Relaxed structures from a DFT study of atomic Rh adsorbed on Rh(111) precovered with 11.9 O per nm²

They can include metastable forms and reference structures, such as a clean host or a free molecule. Learned potentials proposed many of the starting structures, and made any amorphous part.

A slab (O12Rh65), relaxed in rev-vdW-DF2 with the first 32 atoms held:
77
Lattice="10.7803 0 0 -5.3901 9.336 0 0 0 22.5" pbc="T T F"
Rh 0 1.556 6
Rh 2.695 1.556 6
Rh 5.39 1.556 6
Rh 8.085 1.556 6
Rh -1.347 3.89 6
Rh 1.347 3.89 6
Rh 4.043 3.89 6
Rh 6.738 3.89 6
Rh -2.695 6.224 6
Rh 0 6.224 6
Rh 2.695 6.224 6
Rh 5.39 6.224 6
Rh -4.043 8.558 6
Rh -1.348 8.558 6
Rh 1.348 8.558 6
Rh 4.043 8.558 6
Rh 1.347 0.778 8.2
Rh 4.043 0.778 8.2
Rh 6.738 0.778 8.2
Rh 9.433 0.778 8.2
Rh 0 3.112 8.2
Rh 2.695 3.112 8.2
Rh 5.39 3.112 8.2
Rh 8.085 3.112 8.2
Rh -1.347 5.446 8.2
Rh 1.347 5.446 8.2
Rh 4.043 5.446 8.2
Rh 6.738 5.446 8.2
Rh -2.695 7.78 8.2
Rh 0 7.78 8.2
Rh 2.695 7.78 8.2
Rh 5.39 7.78 8.2
Rh 9.434 2.311 10.348
Rh 8.062 4.667 10.336
Rh 4.037 7.01 10.35
Rh 2.696 0.003 10.388
Rh 5.394 0.008 10.375
Rh 1.35 2.339 10.396
Rh 4.045 2.338 10.38
Rh 6.737 2.346 10.407
Rh 0.025 4.67 10.37
Rh 2.692 4.668 10.412
Rh 5.383 4.676 10.383
Rh -4.044 7.007 10.385
Rh -1.366 7.01 10.363
Rh 1.348 6.998 10.382
Rh 2.689 9.324 10.384
Rh 5.38 9.333 10.356
Rh -1.361 3.874 12.393
Rh -0.059 6.203 12.53
Rh -0.017 1.624 12.615
Rh 8.101 1.627 12.615
Rh -2.739 6.224 12.596
Rh 2.65 6.213 12.639
Rh 5.384 6.258 12.591
Rh -1.414 8.495 12.62
Rh -4.022 8.55 12.646
Rh 2.654 1.587 12.677
Rh 5.393 1.581 12.713
Rh 4.039 3.938 12.695
Rh 6.841 3.958 12.689
Rh 1.323 8.551 12.762
Rh 1.183 4.001 12.859
Rh 4.059 8.609 12.929
O 4.001 0.714 13.826
O 1.302 0.792 13.837
O 4.048 5.499 13.844
O 6.789 0.855 13.863
O 9.429 1.004 13.917
O 2.645 3.163 13.861
O 5.476 3.191 13.852
O -0.11 7.643 13.859
O 2.628 7.692 13.931
O 5.537 7.712 13.914
O 7.56 5.22 14.273
Rh -1.317 5.006 14.55
O 0.408 4.4 14.667

A slab (O12Rh65), relaxed in rev-vdW-DF2 with the first 32 atoms held:
77
Lattice="10.7803 0 0 -5.3901 9.336 0 0 0 22.5" pbc="T T F"
Rh 0 1.556 6
Rh 2.695 1.556 6
Rh 5.39 1.556 6
Rh 8.085 1.556 6
Rh -1.347 3.89 6
Rh 1.347 3.89 6
Rh 4.043 3.89 6
Rh 6.738 3.89 6
Rh -2.695 6.224 6
Rh 0 6.224 6
Rh 2.695 6.224 6
Rh 5.39 6.224 6
Rh -4.043 8.558 6
Rh -1.348 8.558 6
Rh 1.348 8.558 6
Rh 4.043 8.558 6
Rh 1.347 0.778 8.2
Rh 4.043 0.778 8.2
Rh 6.738 0.778 8.2
Rh 9.433 0.778 8.2
Rh 0 3.112 8.2
Rh 2.695 3.112 8.2
Rh 5.39 3.112 8.2
Rh 8.085 3.112 8.2
Rh -1.347 5.446 8.2
Rh 1.347 5.446 8.2
Rh 4.043 5.446 8.2
Rh 6.738 5.446 8.2
Rh -2.695 7.78 8.2
Rh 0 7.78 8.2
Rh 2.695 7.78 8.2
Rh 5.39 7.78 8.2
Rh 5.393 0.01 10.346
Rh -4.027 6.997 10.348
Rh 2.686 0.006 10.386
Rh 8.096 0.001 10.394
Rh -1.351 2.342 10.377
Rh 1.346 2.336 10.389
Rh 4.047 2.33 10.354
Rh 6.742 2.32 10.384
Rh 5.395 4.644 10.351
Rh -2.691 4.677 10.405
Rh 0.003 4.673 10.379
Rh 2.7 4.68 10.395
Rh -1.34 7.012 10.384
Rh 1.35 7.011 10.391
Rh 4.037 7.008 10.362
Rh -5.383 9.333 10.381
Rh 5.391 6.185 12.405
Rh 0.043 1.49 12.612
Rh 2.652 1.544 12.642
Rh 4.049 3.946 12.62
Rh 6.702 3.958 12.618
Rh 4.036 8.514 12.64
Rh -4.006 8.555 12.584
Rh -1.374 8.589 12.59
Rh 1.33 8.57 12.616
Rh -1.371 3.918 12.713
Rh 1.361 3.925 12.67
Rh -2.811 6.284 12.697
Rh -0.02 6.274 12.708
Rh 2.795 6.281 12.687
Rh 8.079 1.568 12.764
Rh 5.348 1.608 12.947
O 0.032 3.044 13.821
O 2.719 3.123 13.827
O 1.42 5.505 13.845
O -0.035 7.838 13.844
O 3.866 0.707 13.921
O 6.783 0.691 13.933
O 9.53 0.706 13.867
O 8.017 3.198 13.871
O 5.372 3.335 13.929
O -1.443 5.521 13.868
O 3.513 7.37 14.298
O -3.474 7.54 14.266
Rh 5.419 7.305 14.549

A slab (O12Rh65), relaxed in rev-vdW-DF2 with the first 32 atoms held:
77
Lattice="10.7803 0 0 -5.3901 9.336 0 0 0 22.5" pbc="T T F"
Rh 0 1.556 6
Rh 2.695 1.556 6
Rh 5.39 1.556 6
Rh 8.085 1.556 6
Rh -1.347 3.89 6
Rh 1.347 3.89 6
Rh 4.043 3.89 6
Rh 6.738 3.89 6
Rh -2.695 6.224 6
Rh 0 6.224 6
Rh 2.695 6.224 6
Rh 5.39 6.224 6
Rh -4.043 8.558 6
Rh -1.348 8.558 6
Rh 1.348 8.558 6
Rh 4.043 8.558 6
Rh 1.347 0.778 8.2
Rh 4.043 0.778 8.2
Rh 6.738 0.778 8.2
Rh 9.433 0.778 8.2
Rh 0 3.112 8.2
Rh 2.695 3.112 8.2
Rh 5.39 3.112 8.2
Rh 8.085 3.112 8.2
Rh -1.347 5.446 8.2
Rh 1.347 5.446 8.2
Rh 4.043 5.446 8.2
Rh 6.738 5.446 8.2
Rh -2.695 7.78 8.2
Rh 0 7.78 8.2
Rh 2.695 7.78 8.2
Rh 5.39 7.78 8.2
Rh 0.024 0.007 10.344
Rh 4.038 2.329 10.35
Rh 2.706 0.004 10.373
Rh 8.068 0 10.361
Rh 1.347 2.339 10.391
Rh 6.748 2.321 10.401
Rh 9.422 2.328 10.363
Rh -0.008 4.665 10.388
Rh 2.697 4.679 10.368
Rh 5.379 4.668 10.365
Rh 8.076 4.663 10.385
Rh -1.352 6.996 10.387
Rh 1.347 7.006 10.402
Rh 4.039 6.992 10.362
Rh 6.731 6.997 10.412
Rh -0.002 9.328 10.395
Rh 4.075 8.586 12.388
Rh -0.074 1.582 12.605
Rh 5.399 1.594 12.607
Rh -1.373 3.812 12.601
Rh 1.329 3.89 12.595
Rh 4.046 3.904 12.645
Rh 6.71 3.884 12.609
Rh -4.128 8.574 12.62
Rh 8.089 1.532 12.717
Rh -2.737 6.205 12.712
Rh 0.009 6.216 12.714
Rh 2.757 6.249 12.688
Rh 5.298 6.311 12.726
Rh -1.383 8.565 12.735
Rh 1.378 8.642 12.658
Rh 2.632 1.56 12.83
O -1.36 5.335 13.845
O 1.385 5.419 13.842
O 6.653 5.427 13.85
O 1.152 0.749 13.892
O 4.11 0.803 13.879
O -1.352 2.351 13.94
O 5.434 3.109 13.863
O 2.652 3.21 13.877
O -2.815 7.794 13.865
O 0.061 7.808 13.858
O 7.467 0.346 14.303
O 3.996 6.421 14.348
Rh 3.182 8.134 14.585

A slab (O12Rh65), relaxed in rev-vdW-DF2 with the first 32 atoms held:
77
Lattice="10.7803 0 0 -5.3901 9.336 0 0 0 22.5" pbc="T T F"
Rh 0 1.556 6
Rh 2.695 1.556 6
Rh 5.39 1.556 6
Rh 8.085 1.556 6
Rh -1.347 3.89 6
Rh 1.347 3.89 6
Rh 4.043 3.89 6
Rh 6.738 3.89 6
Rh -2.695 6.224 6
Rh 0 6.224 6
Rh 2.695 6.224 6
Rh 5.39 6.224 6
Rh -4.043 8.558 6
Rh -1.348 8.558 6
Rh 1.348 8.558 6
Rh 4.043 8.558 6
Rh 1.347 0.778 8.2
Rh 4.043 0.778 8.2
Rh 6.738 0.778 8.2
Rh 9.433 0.778 8.2
Rh 0 3.112 8.2
Rh 2.695 3.112 8.2
Rh 5.39 3.112 8.2
Rh 8.085 3.112 8.2
Rh -1.347 5.446 8.2
Rh 1.347 5.446 8.2
Rh 4.043 5.446 8.2
Rh 6.738 5.446 8.2
Rh -2.695 7.78 8.2
Rh 0 7.78 8.2
Rh 2.695 7.78 8.2
Rh 5.39 7.78 8.2
Rh 9.427 2.32 10.323
Rh 2.691 0.01 10.39
Rh 5.386 0.004 10.387
Rh 1.361 2.34 10.39
Rh 4.05 2.344 10.372
Rh 6.737 2.341 10.41
Rh 0.028 4.671 10.364
Rh 2.695 4.669 10.413
Rh 5.381 4.673 10.398
Rh 8.061 4.678 10.35
Rh -1.362 7.006 10.367
Rh 1.343 7 10.385
Rh 4.037 7.009 10.355
Rh 6.729 6.995 10.376
Rh -5.382 9.329 10.371
Rh 2.689 9.327 10.375
Rh -1.351 3.87 12.38
Rh 0 1.612 12.502
Rh 2.595 1.554 12.613
Rh 8.14 1.642 12.618
Rh -0.033 6.172 12.552
Rh 2.647 6.204 12.646
Rh 5.359 6.251 12.621
Rh -4.06 8.619 12.62
Rh 5.383 1.601 12.722
Rh 3.994 3.917 12.731
Rh 6.823 3.936 12.683
Rh -2.755 6.169 12.695
Rh -1.371 8.536 12.703
Rh 1.349 8.569 12.724
Rh 4.05 8.641 12.847
Rh 1.176 3.949 12.865
O 3.952 0.804 13.842
O 6.811 0.861 13.849
O -0.019 7.648 13.838
O -2.755 7.771 13.848
O 9.546 1.016 13.899
O 2.592 3.066 13.877
O 5.452 3.188 13.861
O 4.016 5.493 13.874
O 2.652 7.728 13.896
O 5.471 7.796 13.883
O 7.577 5.025 14.32
Rh -1.296 4.897 14.578
O 0.435 4.335 14.693

A slab (O12Rh65), relaxed in rev-vdW-DF2 with the first 32 atoms held:
77
Lattice="10.7803 0 0 -5.3901 9.336 0 0 0 22.5" pbc="T T F"
Rh 0 1.556 6
Rh 2.695 1.556 6
Rh 5.39 1.556 6
Rh 8.085 1.556 6
Rh -1.347 3.89 6
Rh 1.347 3.89 6
Rh 4.043 3.89 6
Rh 6.738 3.89 6
Rh -2.695 6.224 6
Rh 0 6.224 6
Rh 2.695 6.224 6
Rh 5.39 6.224 6
Rh -4.043 8.558 6
Rh -1.348 8.558 6
Rh 1.348 8.558 6
Rh 4.043 8.558 6
Rh 1.347 0.778 8.2
Rh 4.043 0.778 8.2
Rh 6.738 0.778 8.2
Rh 9.433 0.778 8.2
Rh 0 3.112 8.2
Rh 2.695 3.112 8.2
Rh 5.39 3.112 8.2
Rh 8.085 3.112 8.2
Rh -1.347 5.446 8.2
Rh 1.347 5.446 8.2
Rh 4.043 5.446 8.2
Rh 6.738 5.446 8.2
Rh -2.695 7.78 8.2
Rh 0 7.78 8.2
Rh 2.695 7.78 8.2
Rh 5.39 7.78 8.2
Rh 8.074 0.011 10.338
Rh 4.051 2.325 10.342
Rh 6.744 2.351 10.347
Rh 0.013 0.008 10.364
Rh 5.38 0.001 10.362
Rh -1.334 2.334 10.399
Rh 1.344 2.335 10.369
Rh -2.684 4.67 10.401
Rh 0.011 4.665 10.391
Rh 2.702 4.663 10.401
Rh 5.398 4.675 10.406
Rh -4.04 7.002 10.398
Rh -1.341 6.984 10.375
Rh 1.363 6.99 10.396
Rh 4.047 6.989 10.365
Rh -2.691 9.323 10.39
Rh 3.989 8.59 12.395
Rh 2.735 1.54 12.529
Rh 8.106 1.513 12.618
Rh 4.022 3.861 12.604
Rh -1.323 8.645 12.631
Rh 1.393 8.559 12.579
Rh -0.033 1.459 12.678
Rh 5.398 1.517 12.657
Rh -1.338 3.877 12.712
Rh 0.032 6.245 12.724
Rh 5.312 6.244 12.663
Rh -2.73 6.298 12.748
Rh 2.783 6.292 12.69
Rh -4.068 8.659 12.652
Rh 1.388 3.837 12.75
Rh 6.718 3.879 12.78
O 0.047 7.871 13.84
O 6.801 0.72 13.856
O -0.003 3.01 13.87
O 2.749 2.968 13.867
O 8.116 3.021 13.869
O 5.31 3.075 13.874
O -1.351 5.467 13.87
O 1.454 5.486 13.867
O 6.649 5.514 13.891
O -2.696 7.941 13.866
O 0.573 0.315 14.308
O 4.065 6.385 14.324
Rh 4.888 8.092 14.572

A slab (O12Rh64), relaxed in rev-vdW-DF2 with the first 32 atoms held:
76
Lattice="10.7803 0 0 -5.3901 9.336 0 0 0 22.5" pbc="T T F"
Rh 0 1.556 6
Rh 2.695 1.556 6
Rh 5.39 1.556 6
Rh 8.085 1.556 6
Rh -1.347 3.89 6
Rh 1.347 3.89 6
Rh 4.043 3.89 6
Rh 6.738 3.89 6
Rh -2.695 6.224 6
Rh 0 6.224 6
Rh 2.695 6.224 6
Rh 5.39 6.224 6
Rh -4.043 8.558 6
Rh -1.348 8.558 6
Rh 1.348 8.558 6
Rh 4.043 8.558 6
Rh 1.347 0.778 8.2
Rh 4.043 0.778 8.2
Rh 6.738 0.778 8.2
Rh 9.433 0.778 8.2
Rh 0 3.112 8.2
Rh 2.695 3.112 8.2
Rh 5.39 3.112 8.2
Rh 8.085 3.112 8.2
Rh -1.347 5.446 8.2
Rh 1.347 5.446 8.2
Rh 4.043 5.446 8.2
Rh 6.738 5.446 8.2
Rh -2.695 7.78 8.2
Rh 0 7.78 8.2
Rh 2.695 7.78 8.2
Rh 5.39 7.78 8.2
Rh 5.393 0.008 10.344
Rh -4.036 6.992 10.335
Rh 0.006 0.003 10.373
Rh 2.698 -0.001 10.376
Rh 1.348 2.329 10.393
Rh 4.048 2.33 10.351
Rh 6.736 2.322 10.387
Rh 9.425 2.336 10.384
Rh 0.002 4.663 10.378
Rh 2.703 4.661 10.381
Rh 5.394 4.684 10.408
Rh 8.082 4.66 10.391
Rh -1.341 7.002 10.382
Rh 1.353 7.002 10.385
Rh 4.041 7.004 10.351
Rh 2.696 9.334 10.387
Rh -4.031 8.541 12.526
Rh 0.036 1.478 12.633
Rh 2.643 1.504 12.642
Rh 4.06 3.902 12.606
Rh 6.686 3.91 12.619
Rh -2.773 6.249 12.599
Rh 2.748 6.248 12.586
Rh 4.05 8.502 12.594
Rh -1.388 8.569 12.606
Rh 1.341 8.551 12.627
Rh -1.373 3.9 12.733
Rh 1.347 3.903 12.689
Rh -0.019 6.231 12.707
Rh 5.401 6.248 12.687
Rh 8.106 1.525 12.796
Rh 5.347 1.565 12.976
O 0.023 3.028 13.85
O 2.718 3.093 13.816
O 1.431 5.501 13.846
O -0.036 7.81 13.83
O 9.552 0.641 13.888
O 3.849 0.673 13.94
O 8.012 3.174 13.876
O 5.366 3.304 13.938
O -1.454 5.524 13.864
O 4.003 6.986 13.911
O -4.021 7.114 13.897
O 6.791 0.657 13.953
